Relaxed structures: P63/mmc Ti2AlN(0001) on Pnma K2SO4(100)

8 cells of Ti2AlN(0001) on 1 of K2SO4(100), with [11-20] along [010]; the film is strained by −3.7% and −4.6% in the plane and +2.5% along its normal. The learned potential PET-MAD placed the film on the substrate, for up to three pairs of terminations. DFT then relaxed up to 6 Å on each side of the interface, with the rest of the substrate held and the rest of the film rigid, and the same atoms of each slab alone.

The interface (16 Al, 20 K, 16 N, 40 O, 10 S and 32 Ti atoms), relaxed in r2SCAN+rVV10:
134
Lattice="5.6761 0 0 0 9.9218 0 0 0 44.8" pbc="T T F"
O 4.25 6.529 6.795
K 1.416 6.907 6.779
K 4.255 9.183 7.823
O 0.205 1.419 7.987
O 2.629 1.413 7.997
O 4.252 4.368 7.98
O 1.412 9.233 7.956
S 4.253 5.831 8.119
S 1.414 0.725 8.47
K 1.42 3.888 8.89
O 3.036 6.262 8.866
O 5.475 6.259 8.861
O 1.407 0.703 9.959
K 4.26 2.004 10.04
K 1.419 7.905 10.32
O 4.256 9.077 10.439
K 4.258 5.894 11.458
O 0.206 3.488 11.634
O 2.627 3.48 11.634
O 1.423 5.571 11.686
S 4.257 9.128 11.913
S 1.419 4.166 12.166
O 4.257 0.606 12.407
O 3.049 8.445 12.435
O 5.465 8.445 12.435
K 1.419 0.895 12.633
O 1.419 4.128 13.639
K 4.257 2.959 13.795
K 1.419 6.963 13.975
O 4.257 5.793 14.131
K 4.257 9.027 15.137
O 0.211 1.477 15.335
O 2.627 1.477 15.335
O 1.419 9.316 15.363
S 4.257 5.756 15.604
S 1.419 0.795 15.854
O 4.257 4.355 16.094
O 3.049 6.438 16.123
O 5.465 6.438 16.123
K 1.419 4.066 16.321
O 1.419 0.832 17.327
K 4.257 2.002 17.483
K 1.419 7.92 17.662
O 4.257 9.089 17.818
K 4.257 5.856 18.825
O 0.211 3.484 19.023
O 2.627 3.484 19.023
O 1.419 5.567 19.051
S 4.23 9.138 19.299
S 1.418 4.169 19.545
O 4.219 0.628 19.749
O 5.434 8.448 19.829
O 3.011 8.452 19.797
K 1.381 0.875 19.947
O 1.408 4.138 21.02
K 4.226 2.907 21.106
K 1.388 7.11 21.412
O 3.755 6.278 22.211
O 0.021 1.051 22.392
O 2.409 1.324 22.48
K 4.152 8.81 23.137
S 1.24 0.729 23.177
O 1.399 9.198 23.28
O 4.472 4.301 23.379
S 4.43 5.778 23.429
O 0.1 6.343 23.535
K 1.59 4.154 23.681
K 4.127 1.982 24.207
O 1.11 1.377 24.527
O 3.613 6.214 24.619
Ti 3.622 6.411 26.692
Ti 0.819 1.471 26.763
Ti 0.786 6.428 26.992
Ti 2.215 8.91 26.991
Ti 5.045 8.926 27.022
Ti 3.644 1.481 27.098
Ti 2.21 3.934 27.079
Ti 5.045 3.933 27.052
N 2.212 5.617 28.147
N 5.035 5.615 28.137
N 3.625 8.075 28.136
N 2.196 0.636 28.155
N 5.07 0.643 28.176
N 0.787 3.108 28.188
N 3.631 3.128 28.242
N 0.791 8.079 28.168
Ti 2.216 7.252 29.34
Ti 5.033 7.251 29.339
Ti 2.194 2.279 29.385
Ti 5.062 2.284 29.391
Ti 0.784 4.788 29.383
Ti 3.627 4.802 29.366
Ti 0.793 9.739 29.36
Ti 3.624 9.729 29.385
Al 0.787 1.465 31.646
Al 3.625 1.465 31.646
Al 2.206 3.946 31.646
Al 5.044 3.946 31.646
Al 0.787 6.426 31.646
Al 3.625 6.426 31.646
Al 2.206 8.906 31.646
Al 5.044 8.906 31.646
Ti 2.208 2.296 33.892
Ti 5.046 2.296 33.892
Ti 0.789 4.776 33.892
Ti 3.627 4.776 33.892
Ti 2.208 7.257 33.892
Ti 5.046 7.257 33.892
Ti 0.789 9.737 33.892
Ti 3.627 9.737 33.892
N 2.209 0.644 35.095
N 5.047 0.644 35.095
N 0.79 3.125 35.095
N 3.628 3.125 35.095
N 2.209 5.605 35.095
N 5.047 5.605 35.095
N 0.79 8.085 35.095
N 3.628 8.085 35.095
Ti 0.791 1.474 36.299
Ti 3.629 1.474 36.299
Ti 2.21 3.954 36.299
Ti 5.048 3.954 36.299
Ti 0.791 6.435 36.299
Ti 3.629 6.435 36.299
Ti 2.21 8.915 36.299
Ti 5.048 8.915 36.299
Al 2.213 2.303 38.558
Al 5.052 2.303 38.558
Al 0.794 4.783 38.558
Al 3.632 4.783 38.558
Al 2.213 7.264 38.558
Al 5.052 7.264 38.558
Al 0.794 9.744 38.558
Al 3.632 9.744 38.558

The slab of Pnma K2SO4(100) alone (20 K, 40 O and 10 S atoms), relaxed in r2SCAN+rVV10:
70
Lattice="5.6761 0 0 0 9.9218 0 0 0 32" pbc="T T F"
K 1.416 6.907 7.049
O 4.25 6.529 7.065
K 4.255 9.183 8.093
O 4.252 4.368 8.25
O 1.412 9.233 8.226
O 0.205 1.419 8.257
O 2.629 1.413 8.266
S 4.253 5.831 8.389
S 1.414 0.725 8.74
O 3.036 6.262 9.136
O 5.475 6.259 9.13
K 1.42 3.888 9.16
O 1.407 0.703 10.228
K 4.26 2.004 10.31
K 1.419 7.905 10.59
O 4.256 9.077 10.708
K 4.258 5.894 11.728
O 0.206 3.488 11.904
O 2.627 3.48 11.903
O 1.423 5.571 11.956
S 4.257 9.128 12.183
S 1.419 4.166 12.436
O 4.257 0.606 12.676
O 3.049 8.445 12.705
O 5.465 8.445 12.705
K 1.419 0.895 12.902
O 1.419 4.128 13.909
K 4.257 2.959 14.065
K 1.419 6.963 14.244
O 4.257 5.793 14.4
K 4.257 9.027 15.407
O 0.211 1.477 15.604
O 2.627 1.477 15.604
O 1.419 9.316 15.633
S 4.257 5.756 15.873
S 1.419 0.795 16.123
O 4.257 4.355 16.364
O 3.049 6.438 16.392
O 5.465 6.438 16.392
K 1.419 4.066 16.59
O 1.419 0.832 17.596
K 4.257 2.002 17.753
K 1.419 7.92 17.932
O 4.257 9.089 18.088
K 4.257 5.856 19.094
O 0.211 3.484 19.292
O 2.627 3.484 19.292
O 1.419 5.567 19.321
S 4.258 9.149 19.567
S 1.419 4.167 19.813
O 4.258 0.637 20.031
O 3.047 8.471 20.103
O 5.468 8.471 20.103
K 1.42 0.939 20.273
O 1.419 4.121 21.289
K 4.258 2.95 21.413
K 1.421 6.977 21.677
O 4.258 5.672 21.762
K 4.259 8.878 22.828
O 0.2 1.336 22.873
O 2.642 1.339 22.872
S 4.259 5.701 23.25
S 1.422 0.874 23.596
O 3.046 6.392 23.724
O 5.472 6.392 23.723
O 1.423 9.326 23.657
O 4.26 4.289 23.771
K 1.421 4.223 23.899
O 1.422 1.503 24.95
K 4.26 1.981 24.957

The strained slab of P63/mmc Ti2AlN(0001) alone (16 Al, 16 N and 32 Ti atoms), relaxed in r2SCAN+rVV10:
64
Lattice="5.6761 0 0 0 9.9218 0 0 0 25.6" pbc="T T F"
Ti 0.513 1.768 7.016
Ti 3.351 1.768 7.016
Ti 1.932 4.249 7.016
Ti 4.77 4.249 7.016
Ti 0.513 6.729 7.016
Ti 3.351 6.729 7.016
Ti 1.932 9.21 7.016
Ti 4.77 9.21 7.016
N 1.932 0.938 8.198
N 4.77 0.938 8.198
N 0.513 3.418 8.198
N 3.351 3.418 8.198
N 1.932 5.899 8.198
N 4.77 5.899 8.198
N 0.513 8.379 8.198
N 3.351 8.379 8.198
Ti 0.513 0.108 9.401
Ti 3.351 0.108 9.401
Ti 1.932 2.589 9.401
Ti 4.77 2.589 9.401
Ti 0.513 5.069 9.401
Ti 3.351 5.069 9.401
Ti 1.932 7.549 9.401
Ti 4.77 7.549 9.401
Al 0.513 1.76 11.678
Al 3.351 1.76 11.678
Al 1.932 4.241 11.678
Al 4.77 4.241 11.678
Al 0.513 6.721 11.678
Al 3.351 6.721 11.678
Al 1.932 9.202 11.678
Al 4.77 9.202 11.678
Ti 0.515 0.11 13.925
Ti 3.353 0.11 13.925
Ti 1.934 2.591 13.925
Ti 4.772 2.591 13.925
Ti 0.515 5.071 13.925
Ti 3.353 5.071 13.925
Ti 1.934 7.552 13.925
Ti 4.772 7.552 13.925
N 1.935 0.939 15.127
N 4.773 0.939 15.127
N 0.516 3.42 15.127
N 3.354 3.42 15.127
N 1.935 5.9 15.127
N 4.773 5.9 15.127
N 0.516 8.381 15.127
N 3.354 8.381 15.127
Ti 0.517 1.769 16.332
Ti 3.355 1.769 16.332
Ti 1.936 4.25 16.332
Ti 4.774 4.25 16.332
Ti 0.517 6.73 16.332
Ti 3.355 6.73 16.332
Ti 1.936 9.21 16.332
Ti 4.774 9.21 16.332
Al 0.52 0.118 18.59
Al 3.359 0.118 18.59
Al 1.94 2.598 18.59
Al 4.778 2.598 18.59
Al 0.52 5.079 18.59
Al 3.359 5.079 18.59
Al 1.94 7.559 18.59
Al 4.778 7.559 18.59

The interface (16 Al, 20 K, 16 N, 40 O, 10 S and 32 Ti atoms), relaxed in r2SCAN+rVV10:
134
Lattice="5.6761 0 0 0 9.9218 0 0 0 46.08" pbc="T T F"
K 4.249 3.037 6.616
O 4.268 5.693 6.967
O 0.194 1.548 7.96
O 2.623 1.56 7.97
K 4.257 8.81 7.982
O 1.417 9.376 8.069
S 4.258 5.687 8.445
S 1.409 0.87 8.493
O 4.255 4.269 8.931
O 3.048 6.364 8.968
O 5.46 6.365 8.983
K 1.418 4.14 9.269
O 1.403 0.972 9.975
K 4.256 1.955 10.256
K 1.421 7.962 10.38
O 4.256 9.091 10.632
K 4.257 5.862 11.638
O 0.206 3.483 11.841
O 2.627 3.475 11.84
O 1.423 5.569 11.866
S 4.257 9.126 12.111
S 1.419 4.166 12.362
O 4.257 0.606 12.602
O 3.049 8.445 12.631
O 5.465 8.445 12.631
K 1.419 0.895 12.829
O 1.419 4.128 13.835
K 4.257 2.959 13.991
K 1.419 6.963 14.17
O 4.257 5.793 14.326
K 4.257 9.027 15.333
O 0.211 1.477 15.531
O 2.627 1.477 15.531
O 1.419 9.316 15.559
S 4.257 5.756 15.8
S 1.419 0.795 16.049
O 4.257 4.355 16.29
O 3.049 6.438 16.319
O 5.465 6.438 16.319
K 1.419 4.066 16.516
O 1.419 0.832 17.523
K 4.257 2.002 17.679
K 1.419 7.92 17.858
O 4.257 9.089 18.014
K 4.257 5.856 19.02
O 0.211 3.484 19.218
O 2.627 3.484 19.218
O 1.419 5.567 19.247
S 4.258 9.169 19.498
S 1.419 4.164 19.743
O 4.258 0.671 19.959
O 3.036 8.512 20.014
O 5.48 8.511 20.013
K 1.42 0.902 20.086
O 1.419 4.089 21.224
K 4.266 3.036 21.444
K 1.42 6.999 21.442
O 4.247 5.749 21.52
S 4.258 5.873 22.996
O 3.026 6.572 23.438
O 5.424 6.692 23.41
O 4.328 4.53 23.604
K 1.454 4.081 24.134
K 4.257 9.19 24.244
O 1.422 9.483 24.487
O 2.649 1.641 24.578
O 0.21 1.651 24.585
S 1.427 0.95 24.963
K 1.393 7.091 25.222
O 1.431 0.869 26.574
Ti 1.432 2.475 28.028
Ti 4.271 2.484 28.032
Ti 0.002 9.893 28.022
Ti 2.862 9.893 28.022
Ti 0.017 4.942 28.085
Ti 2.848 4.942 28.083
Ti 4.27 7.431 28.095
Ti 1.432 7.399 28.152
N 0.012 1.63 29.201
N 2.853 1.63 29.201
N 1.432 9.083 29.226
N 4.27 9.068 29.242
N 1.433 4.112 29.254
N 4.27 4.103 29.251
N 0.007 6.587 29.282
N 2.858 6.586 29.282
Ti 1.432 0.805 30.422
Ti 4.27 0.804 30.418
Ti 0.015 3.268 30.439
Ti 2.849 3.268 30.439
Ti 1.432 5.751 30.473
Ti 4.27 5.754 30.464
Ti 0.013 8.257 30.457
Ti 2.852 8.257 30.457
Al 1.432 2.451 32.724
Al 4.27 2.451 32.724
Al 0.013 4.932 32.724
Al 2.851 4.932 32.724
Al 1.432 7.412 32.724
Al 4.27 7.412 32.724
Al 0.013 9.893 32.724
Al 2.851 9.893 32.724
Ti 1.434 0.801 34.971
Ti 4.272 0.801 34.971
Ti 0.015 3.282 34.971
Ti 2.853 3.282 34.971
Ti 1.434 5.762 34.971
Ti 4.272 5.762 34.971
Ti 0.015 8.243 34.971
Ti 2.853 8.243 34.971
N 0.015 1.63 36.173
N 2.854 1.63 36.173
N 1.435 4.111 36.173
N 4.273 4.111 36.173
N 0.015 6.591 36.173
N 2.854 6.591 36.173
N 1.435 9.072 36.173
N 4.273 9.072 36.173
Ti 1.436 2.46 37.377
Ti 4.274 2.46 37.377
Ti 0.017 4.941 37.377
Ti 2.855 4.941 37.377
Ti 1.436 7.421 37.377
Ti 4.274 7.421 37.377
Ti 0.017 9.902 37.377
Ti 2.855 9.902 37.377
Al 1.439 0.809 39.636
Al 4.277 0.809 39.636
Al 0.02 3.289 39.636
Al 2.858 3.289 39.636
Al 1.439 5.77 39.636
Al 4.277 5.77 39.636
Al 0.02 8.25 39.636
Al 2.858 8.25 39.636

The slab of Pnma K2SO4(100) alone (20 K, 40 O and 10 S atoms), relaxed in r2SCAN+rVV10:
70
Lattice="5.6761 0 0 0 9.9218 0 0 0 32" pbc="T T F"
K 4.249 3.037 6.693
O 4.268 5.693 7.044
O 0.194 1.548 8.037
O 2.623 1.56 8.047
K 4.257 8.81 8.059
O 1.417 9.376 8.146
S 4.258 5.687 8.522
S 1.409 0.87 8.57
O 4.255 4.269 9.008
O 3.048 6.364 9.045
O 5.46 6.365 9.06
K 1.418 4.14 9.346
O 1.403 0.972 10.052
K 4.256 1.955 10.333
K 1.421 7.962 10.457
O 4.256 9.091 10.709
K 4.257 5.862 11.715
O 0.206 3.483 11.918
O 2.627 3.475 11.917
O 1.423 5.569 11.943
S 4.257 9.126 12.188
S 1.419 4.166 12.439
O 4.257 0.606 12.679
O 3.049 8.445 12.708
O 5.465 8.445 12.708
K 1.419 0.895 12.906
O 1.419 4.128 13.912
K 4.257 2.959 14.068
K 1.419 6.963 14.248
O 4.257 5.793 14.403
K 4.257 9.027 15.41
O 0.211 1.477 15.608
O 2.627 1.477 15.608
O 1.419 9.316 15.636
S 4.257 5.756 15.877
S 1.419 0.795 16.127
O 4.257 4.355 16.367
O 3.049 6.438 16.395
O 5.465 6.438 16.395
K 1.419 4.066 16.593
O 1.419 0.832 17.6
K 4.257 2.002 17.756
K 1.419 7.92 17.935
O 4.257 9.089 18.091
K 4.257 5.856 19.098
O 0.211 3.484 19.295
O 2.627 3.484 19.295
O 1.419 5.567 19.324
S 4.254 9.123 19.565
S 1.42 4.164 19.816
O 4.26 0.604 20.061
O 3.041 8.438 20.08
O 5.464 8.432 20.083
K 1.43 0.893 20.278
O 1.417 4.128 21.295
K 4.294 3.014 21.578
K 1.365 6.899 21.682
O 4.195 6.037 22.018
K 4.299 9.115 22.643
O 0.266 1.353 22.914
O 2.672 1.389 22.956
O 1.5 9.195 22.985
S 1.47 0.691 23.469
S 4.143 5.875 23.495
O 4.496 4.491 23.872
K 1.468 3.751 23.968
O 2.759 6.176 23.968
O 5.086 6.845 24.117
O 1.444 0.697 24.942
K 1.409 7.944 25.296

The interface (16 Al, 20 K, 16 N, 40 O, 10 S and 32 Ti atoms), relaxed in r2SCAN+rVV10:
134
Lattice="5.6761 0 0 0 9.9218 0 0 0 46.08" pbc="T T F"
O 4.25 6.529 7.141
K 1.416 6.907 7.125
K 4.255 9.183 8.169
O 0.205 1.419 8.333
O 2.629 1.413 8.343
O 4.252 4.368 8.326
O 1.412 9.233 8.303
S 4.253 5.831 8.465
S 1.414 0.725 8.816
K 1.42 3.888 9.236
O 3.036 6.262 9.213
O 5.475 6.259 9.207
O 1.407 0.703 10.305
K 4.26 2.004 10.387
K 1.419 7.905 10.667
O 4.256 9.077 10.785
K 4.258 5.894 11.805
O 0.206 3.488 11.981
O 2.627 3.48 11.98
O 1.423 5.571 12.033
S 4.257 9.128 12.259
S 1.419 4.166 12.512
O 4.257 0.606 12.753
O 3.049 8.445 12.781
O 5.465 8.445 12.781
K 1.419 0.895 12.979
O 1.419 4.128 13.986
K 4.257 2.959 14.142
K 1.419 6.963 14.321
O 4.257 5.793 14.477
K 4.257 9.027 15.483
O 0.211 1.477 15.681
O 2.627 1.477 15.681
O 1.419 9.316 15.71
S 4.257 5.756 15.95
S 1.419 0.795 16.2
O 4.257 4.355 16.441
O 3.049 6.438 16.469
O 5.465 6.438 16.469
K 1.419 4.066 16.667
O 1.419 0.832 17.673
K 4.257 2.002 17.829
K 1.419 7.92 18.009
O 4.257 9.089 18.165
K 4.257 5.856 19.171
O 0.211 3.484 19.369
O 2.627 3.484 19.369
O 1.419 5.567 19.397
S 4.257 9.15 19.644
S 1.419 4.167 19.893
O 4.257 0.639 20.101
O 3.046 8.472 20.179
O 5.468 8.471 20.179
K 1.419 0.932 20.321
O 1.419 4.121 21.37
K 4.257 2.954 21.468
O 4.257 5.728 21.842
K 1.419 6.974 21.762
O 0.203 1.247 22.871
O 2.634 1.248 22.871
K 4.257 8.838 22.898
S 4.257 5.71 23.33
S 1.419 0.804 23.611
O 1.419 9.261 23.727
O 4.257 4.287 23.805
O 3.044 6.389 23.826
O 5.47 6.389 23.826
K 1.419 4.241 24.058
K 4.257 1.967 24.822
O 1.418 1.477 24.95
Al 1.422 1.124 27.96
Al 0.002 3.614 28.01
Al 2.841 3.614 28.01
Al 1.422 6.087 27.99
Al 4.26 6.09 27.985
Al 0.003 8.569 27.98
Al 2.841 8.568 27.98
Al 4.26 1.107 28.06
Ti 0.007 0.301 30.276
Ti 2.836 0.301 30.276
Ti 1.422 2.781 30.271
Ti 4.26 2.785 30.285
Ti 0.002 5.264 30.27
Ti 2.841 5.264 30.27
Ti 1.422 7.744 30.267
Ti 4.26 7.748 30.265
N 0.004 1.949 31.493
N 2.84 1.949 31.493
N 1.422 4.43 31.488
N 4.26 4.433 31.492
N 0.003 6.913 31.486
N 2.841 6.913 31.486
N 1.422 9.388 31.494
N 4.26 9.392 31.49
Ti 1.422 1.117 32.694
Ti 4.26 1.117 32.695
Ti 0.004 3.599 32.695
Ti 2.84 3.599 32.695
Ti 1.422 6.079 32.69
Ti 4.26 6.079 32.69
Ti 0.002 8.558 32.692
Ti 2.842 8.558 32.692
Al 0.003 0.283 34.956
Al 2.841 0.283 34.956
Al 1.422 2.763 34.956
Al 4.26 2.763 34.956
Al 0.003 5.244 34.956
Al 2.841 5.244 34.956
Al 1.422 7.724 34.956
Al 4.26 7.724 34.956
Ti 1.421 1.112 37.213
Ti 4.259 1.112 37.213
Ti 0.002 3.593 37.213
Ti 2.84 3.593 37.213
Ti 1.421 6.073 37.213
Ti 4.259 6.073 37.213
Ti 0.002 8.554 37.213
Ti 2.84 8.554 37.213
N 0.001 1.942 38.417
N 2.839 1.942 38.417
N 1.42 4.422 38.417
N 4.258 4.422 38.417
N 0.001 6.902 38.417
N 2.839 6.902 38.417
N 1.42 9.383 38.417
N 4.258 9.383 38.417
Ti 0 0.285 39.622
Ti 2.838 0.285 39.622
Ti 1.419 2.766 39.622
Ti 4.257 2.766 39.622
Ti 0 5.246 39.622
Ti 2.838 5.246 39.622
Ti 1.419 7.727 39.622
Ti 4.257 7.727 39.622

The strained slab of P63/mmc Ti2AlN(0001) alone (16 Al, 16 N and 32 Ti atoms), relaxed in r2SCAN+rVV10:
64
Lattice="5.6761 0 0 0 9.9218 0 0 0 25.6" pbc="T T F"
Al 1.438 1.111 6.977
Al 4.276 1.111 6.977
Al 0.019 3.591 6.977
Al 2.857 3.591 6.977
Al 1.438 6.072 6.977
Al 4.276 6.072 6.977
Al 0.019 8.552 6.977
Al 2.857 8.552 6.977
Ti 0.02 0.287 9.245
Ti 2.858 0.287 9.245
Ti 1.439 2.767 9.245
Ti 4.277 2.767 9.245
Ti 0.02 5.248 9.245
Ti 2.858 5.248 9.245
Ti 1.439 7.728 9.245
Ti 4.277 7.728 9.245
N 0.02 1.934 10.463
N 2.858 1.934 10.463
N 1.439 4.415 10.463
N 4.277 4.415 10.463
N 0.02 6.895 10.463
N 2.858 6.895 10.463
N 1.439 9.376 10.463
N 4.277 9.376 10.463
Ti 1.439 1.102 11.664
Ti 4.277 1.102 11.664
Ti 0.02 3.583 11.664
Ti 2.858 3.583 11.664
Ti 1.439 6.063 11.664
Ti 4.277 6.063 11.664
Ti 0.02 8.543 11.664
Ti 2.858 8.543 11.664
Al 0.02 0.27 13.924
Al 2.858 0.27 13.924
Al 1.439 2.75 13.924
Al 4.277 2.75 13.924
Al 0.02 5.231 13.924
Al 2.858 5.231 13.924
Al 1.439 7.711 13.924
Al 4.277 7.711 13.924
Ti 1.438 1.099 16.181
Ti 4.276 1.099 16.181
Ti 0.019 3.58 16.181
Ti 2.857 3.58 16.181
Ti 1.438 6.06 16.181
Ti 4.276 6.06 16.181
Ti 0.019 8.54 16.181
Ti 2.857 8.54 16.181
N 0.018 1.928 17.385
N 2.857 1.928 17.385
N 1.437 4.409 17.385
N 4.276 4.409 17.385
N 0.018 6.889 17.385
N 2.857 6.889 17.385
N 1.437 9.37 17.385
N 4.276 9.37 17.385
Ti 0.017 0.272 18.59
Ti 2.855 0.272 18.59
Ti 1.436 2.753 18.59
Ti 4.274 2.753 18.59
Ti 0.017 5.233 18.59
Ti 2.855 5.233 18.59
Ti 1.436 7.714 18.59
Ti 4.274 7.714 18.59
